Relaxed crystal structures

NbPt12Ga3 (P4/mmm), relaxed in r2SCAN:
{"group": "P4/mmm", "cell": {"a": 3.933, "c": 15.664}, "sites": [["Nb", "1a", 0, 0, 0], ["Pt", "1c", 0.5, 0.5, 0], ["Pt", "1d", 0.5, 0.5, 0.5], ["Pt", "2h", 0.5, 0.5, 0.2497], ["Pt", "4i", 0, 0.5, 0.1241], ["Pt", "4i", 0, 0.5, 0.376], ["Ga", "1b", 0, 0, 0.5], ["Ga", "2g", 0, 0, 0.2589]]}

NiCu12Ga3 (Im-3m), relaxed in r2SCAN:
{"group": "Im-3m", "cell": {"a": 7.245}, "sites": [["Ni", "2a", 0, 0, 0], ["Ga", "6b", 0, 0.5, 0.5], ["Cu", "24h", 0, 0.2478, 0.2478]]}

NiCu12Ga3 (P63/mmc), relaxed in r2SCAN:
{"group": "P6_3/mmc", "cell": {"a": 10.245, "c": 4.177}, "sites": [["Ni", "2d", "2/3", "1/3", 0.25], ["Ga", "6h", 0.1685, 0.337, 0.25], ["Cu", "6h", 0.4157, 0.8314, 0.25], ["Cu", "6h", 0.917, 0.834, 0.25], ["Cu", "12j", 0.4205, 0.3357, 0.25]]}

NiCu12Ga3 (Im-3m), relaxed in r2SCAN-L:
{"group": "Im-3m", "cell": {"a": 7.29}, "sites": [["Ni", "2a", 0, 0, 0], ["Ga", "6b", 0, 0.5, 0.5], ["Cu", "24h", 0, 0.2478, 0.2478]]}

NiCu12Ga3 (P63/mmc), relaxed in r2SCAN-L:
{"group": "P6_3/mmc", "cell": {"a": 10.305, "c": 4.203}, "sites": [["Ni", "2d", "2/3", "1/3", 0.25], ["Ga", "6h", 0.1685, 0.337, 0.25], ["Cu", "6h", 0.4158, 0.8316, 0.25], ["Cu", "6h", 0.9171, 0.8342, 0.25], ["Cu", "12j", 0.4205, 0.3357, 0.25]]}

Cu12Ga3Al (Im-3m), relaxed in r2SCAN:
{"group": "Im-3m", "cell": {"a": 7.293}, "sites": [["Al", "2a", 0, 0, 0], ["Ga", "6b", 0, 0.5, 0.5], ["Cu", "24h", 0, 0.2496, 0.2496]]}

NiCu12Ga3 (P4/mmm), relaxed in r2SCAN:
{"group": "P4/mmm", "cell": {"a": 3.599, "c": 14.654}, "sites": [["Cu", "1a", 0, 0, 0], ["Cu", "1c", 0.5, 0.5, 0], ["Ni", "1d", 0.5, 0.5, 0.5], ["Cu", "2h", 0.5, 0.5, 0.2506], ["Cu", "4i", 0, 0.5, 0.1219], ["Cu", "4i", 0, 0.5, 0.3746], ["Ga", "1b", 0, 0, 0.5], ["Ga", "2g", 0, 0, 0.2457]]}

RhCu12Ga3 (P4/mmm), relaxed in r2SCAN:
{"group": "P4/mmm", "cell": {"a": 3.623, "c": 14.749}, "sites": [["Cu", "1a", 0, 0, 0], ["Cu", "1c", 0.5, 0.5, 0], ["Rh", "1d", 0.5, 0.5, 0.5], ["Cu", "2h", 0.5, 0.5, 0.2467], ["Cu", "4i", 0, 0.5, 0.1197], ["Cu", "4i", 0, 0.5, 0.3674], ["Ga", "1b", 0, 0, 0.5], ["Ga", "2g", 0, 0, 0.2415]]}

RhCu12Ga3 (Pmm2), relaxed in r2SCAN:
{"group": "Pmm2", "cell": {"a": 5.125, "b": 4.191, "c": 9.02}, "sites": [["Rh", "1c", 0.5, 0, 0.3333], ["Ga", "1a", 0, 0, 0.3408], ["Ga", "1b", 0, 0.5, 0.6793], ["Ga", "1d", 0.5, 0.5, 0.1724], ["Cu", "1c", 0.5, 0, 0.8394], ["Cu", "1a", 0, 0, 0.8391], ["Cu", "2e", 0.2443, 0, 0.0802], ["Cu", "2e", 0.2534, 0, 0.5944], ["Cu", "1d", 0.5, 0.5, 0.6781], ["Cu", "1b", 0, 0.5, 0.1731], ["Cu", "2f", 0.2499, 0.5, 0.9244], ["Cu", "2f", 0.2479, 0.5, 0.4329]]}

RhCu12Ga3 (P4/mmm), relaxed in r2SCAN:
{"group": "P4/mmm", "cell": {"a": 2.98, "c": 21.858}, "sites": [["Rh", "1a", 0, 0, 0], ["Ga", "2h", 0.5, 0.5, 0.0699], ["Cu", "2g", 0, 0, 0.1337], ["Cu", "2h", 0.5, 0.5, 0.1944], ["Cu", "2g", 0, 0, 0.2544], ["Cu", "2h", 0.5, 0.5, 0.3143], ["Cu", "2g", 0, 0, 0.3743], ["Cu", "2h", 0.5, 0.5, 0.4355], ["Ga", "1b", 0, 0, 0.5]]}
